Relaxed structures from a DFT study of an O vacancy near the interface of Al2SiO5 on GaN(0001)

They can include metastable forms and reference structures, such as a clean host or a free molecule. Learned potentials proposed many of the starting structures, and made any amorphous part.

A reaction's end (Al30Ga75H5N75O75Si15, charge +1), relaxed in HSE06:
275
Lattice="11.4785 0 0 -0.4415 11.47 0 0.5053 -0.5656 23.5528" pbc="T T T"
N 3.582 0.93 0.049
N 0.466 1.666 0.075
N 2.696 3.965 0.105
N 8.072 5.555 0.085
N 10.277 7.848 0.08
N 7.232 8.605 0.063
N 0.989 10.141 0.056
N 9.375 10.875 0.092
Ga 8.454 0.729 0.506
Ga 5.381 1.496 0.508
Ga 7.573 3.737 0.562
Ga 4.508 4.519 0.598
Ga 9.867 6.013 0.641
Ga 6.691 6.826 0.646
Ga 3.634 7.536 0.563
Ga 5.847 9.837 0.584
Ga 2.808 10.566 0.62
Ga 2.24 2.197 0.715
Ga 10.682 3.001 0.669
Ga 1.421 5.301 0.655
Ga 0.582 8.335 0.673
Ga 8.932 9.086 0.742
Ga -0.339 11.384 0.737
N 8.466 0.698 2.487
N 5.397 1.453 2.487
N 7.598 3.746 2.524
N 3.617 7.566 2.55
N 5.847 9.89 2.544
N 2.291 2.199 2.637
N 10.686 2.985 2.609
N 4.513 4.503 2.564
N 1.427 5.3 2.6
N 9.824 6.045 2.59
N 6.721 6.814 2.597
N 0.561 8.34 2.603
N 2.756 10.627 2.575
N 8.945 9.108 2.655
N -0.349 11.387 2.652
Ga 6.714 0.198 3.189
Ga 3.648 0.935 3.216
Ga 8.907 2.475 3.194
Ga 5.835 3.234 3.181
Ga 2.755 4.004 3.216
Ga 11.141 4.771 3.235
Ga 8.044 5.529 3.201
Ga 4.946 6.291 3.192
Ga 1.883 7.069 3.248
Ga 10.273 7.824 3.248
Ga 7.154 8.599 3.222
Ga 4.08 9.348 3.193
Ga 9.345 10.909 3.241
Ga 0.525 1.709 3.272
Ga 1.001 10.123 3.252
N 8.921 2.475 5.148
N 5.84 3.239 5.138
N 4.95 6.294 5.148
N 6.721 0.199 5.152
N 3.64 0.945 5.176
N 0.535 1.709 5.217
N 2.752 3.999 5.174
N 11.144 4.766 5.18
N 8.049 5.531 5.155
N 1.871 7.071 5.19
N 10.269 7.839 5.192
N 7.155 8.604 5.172
N 4.074 9.362 5.154
N 0.989 10.134 5.197
N 9.359 10.909 5.187
Ga 11.571 -0.078 5.84
Ga 8.48 0.71 5.824
Ga 5.399 1.475 5.811
Ga 2.312 2.219 5.822
Ga 10.677 2.987 5.815
Ga 7.599 3.747 5.796
Ga 4.523 4.512 5.798
Ga 1.435 5.279 5.805
Ga 9.816 6.045 5.793
Ga 6.713 6.806 5.781
Ga 3.648 7.576 5.8
Ga 0.559 8.352 5.831
Ga 8.926 9.114 5.799
Ga 5.831 9.882 5.799
Ga 2.758 10.632 5.827
N 7.605 3.749 7.744
N 9.833 6.05 7.735
N 6.709 6.806 7.729
N 3.65 7.575 7.745
N 11.565 -0.082 7.808
N 8.49 0.716 7.78
N 5.392 1.491 7.768
N 2.301 2.215 7.792
N 10.678 2.989 7.771
N 4.524 4.51 7.756
N 1.442 5.284 7.755
N 0.576 8.371 7.784
N 8.934 9.114 7.751
N 5.826 9.888 7.756
N 2.751 10.635 7.794
Ga 7.159 8.592 8.345
Ga 6.714 0.212 8.37
Ga 3.645 0.944 8.417
Ga 0.516 1.713 8.396
Ga 2.765 4.012 8.389
Ga 11.154 4.772 8.361
Ga 8.052 5.536 8.351
Ga 4.948 6.291 8.398
Ga 1.896 7.071 8.383
Ga 10.278 7.841 8.352
Ga 4.068 9.34 8.42
Ga 9.342 10.889 8.429
Ga 8.911 2.508 8.455
Ga 5.862 3.272 8.451
Ga 0.992 10.152 8.465
N 6.698 0.234 10.314
N 11.175 4.769 10.325
N 8.08 5.576 10.262
N 1.911 7.068 10.32
N 10.326 7.84 10.29
N 7.147 8.593 10.283
N 3.638 0.941 10.393
N 0.498 1.707 10.367
N 8.922 2.517 10.426
N 5.868 3.287 10.415
N 2.75 4.01 10.361
N 4.937 6.269 10.36
N 4.064 9.312 10.379
N 9.301 10.879 10.414
N 0.984 10.186 10.491
Ga 9.835 6.067 10.815
Ga 6.719 6.798 10.848
Ga 2.277 2.219 10.878
Ga 1.452 5.311 10.924
Ga 0.596 8.335 10.926
Ga 5.843 9.883 10.859
Ga 11.484 -0.053 11.02
Ga 8.429 0.744 10.978
Ga 5.404 1.504 10.951
Ga 10.683 3.017 10.969
Ga 4.514 4.508 11.03
Ga 8.916 9.03 10.974
Ga 3.652 7.532 11.105
Ga 2.818 10.617 11.095
Ga 7.637 3.865 11.323
H 9.032 8.671 12.464
O 5.974 10.191 12.631
O 9.868 5.793 12.717
O 6.811 6.56 12.679
O 0.991 8.168 12.744
O 2.173 2.107 12.754
O 1.252 5.444 12.847
O 11.068 0.372 12.904
O 8.249 0.901 12.911
O 5.338 1.643 12.881
O 11.072 3.182 12.902
O 4.159 4.116 12.915
O 3.612 7.104 12.902
O 3.294 10.511 12.88
Al 8.206 5.569 13.329
Al 11.192 4.868 13.413
Al 0.566 1.792 13.519
Al 3.771 2.244 13.602
Al 6.767 1.253 13.824
Al 2.197 6.654 13.768
Al 9.544 0.089 13.873
O 8.144 9.993 14.036
Si 6.492 9.941 14.076
Si 0.574 8.784 14.168
Al 6.344 7.024 14.336
Si 4.288 4.733 14.432
Si 2.848 10.816 14.369
O 10.518 8.873 14.463
O 1.354 10.157 14.463
O 8.147 6.987 14.618
O 3.346 0.915 14.687
O 8.606 4.437 14.817
O 5.583 5.55 14.826
O 5.969 8.633 14.81
H 8.013 3.576 14.862
Al 8.886 8.565 14.869
O 6.482 -0.19 14.968
O 7.141 2.469 15.041
O 4.084 3.232 15.132
O 2.978 5.503 15.087
O 1.158 7.494 15.06
O 0.677 1.683 15.203
O 11.087 5.251 15.197
O 9.596 0.684 15.455
O 3.613 10.312 15.807
Si 9.712 4.748 15.993
Al 0.116 6.734 16.408
O 8.672 9.202 16.421
Al 5.624 -0.386 16.614
Al 1.077 0.789 16.562
Si 6.67 2.428 16.592
O 5.322 1.486 16.729
Al 3.576 2.397 16.721
O 10.057 3.337 16.724
O 1.785 3.478 16.894
Al 2.798 5.029 16.947
O 9.612 6.085 16.908
O 0.793 10.55 16.864
Al 9.478 1.251 17.029
O 6.6 3.88 17.203
O 2.69 0.96 17.31
O 1.46 6.143 17.394
O 11.17 8.116 17.382
Al 2.678 10.62 17.381
O 7.759 1.577 17.507
Al 11.685 3.207 17.568
O 4.008 3.853 17.732
O 3.878 6.575 17.677
O 6.696 6.728 17.681
O 6.54 10.166 17.662
O 11.281 1.358 17.832
Si 8.143 9.68 17.809
Si 0.408 9.393 17.953
O 9.368 -0.308 18.227
Al 8.392 6.701 18.232
O 2.041 9.023 18.163
O 4.237 10.81 18.18
Al 2.406 7.287 18.446
Si 5.318 6.88 18.49
Al 5.55 4.075 18.599
O 8.379 8.423 18.803
O 11.275 4.094 18.987
O 5.007 8.311 19.177
Al 5.461 10.054 19.19
O 11.244 10.172 19.174
Al 10.757 0.128 19.262
O 8.825 5.285 19.256
Al 7.533 1.721 19.41
O 9.159 2.522 19.398
O 5.375 5.585 19.531
O 6.182 2.796 19.613
Si 9.778 4.062 19.604
O 7.103 0.052 19.953
O 2.061 6.942 20.049
O 10.688 0.895 20.894
O 5.344 10.002 21.055
O 10.179 3.786 21.222
O 1.724 -0.382 21.306
O 7.668 1.988 21.322
O 1.417 2.572 21.334
O 2.324 4.727 21.337
O 9.385 7.299 21.312
O 8.032 9.833 21.345
O 4.609 2.617 21.418
O 6.338 7.501 21.358
O 2.915 9.034 21.378
Al 9.447 2.141 21.54
Si 6.234 2.936 21.538
O 6.673 4.479 21.485
Al 5.654 5.881 21.53
O 0.289 6.024 21.491
Si 2.407 6.358 21.509
O 4.042 6.689 21.501
O 0.228 8.641 21.468
Si 6.747 10.774 21.479
Al 0.474 4.234 21.647
Al 4.593 8.445 21.593
Al 7.921 8.123 21.724
Al 0.833 0.992 21.775
Al 3.053 3.207 21.816
Si 1.51 9.589 21.838
Si 10.868 7.312 21.879
H 4.032 0.366 22.584
H 8.539 5.011 22.62
H 9.889 10.226 22.628
N 7.171 -0.343 23.245
N 9.466 1.938 23.429
N 6.318 2.693 23.419
N 2.313 6.527 23.384
N 11.684 4.174 23.549
N 5.47 5.72 23.54
N 4.623 8.747 23.523
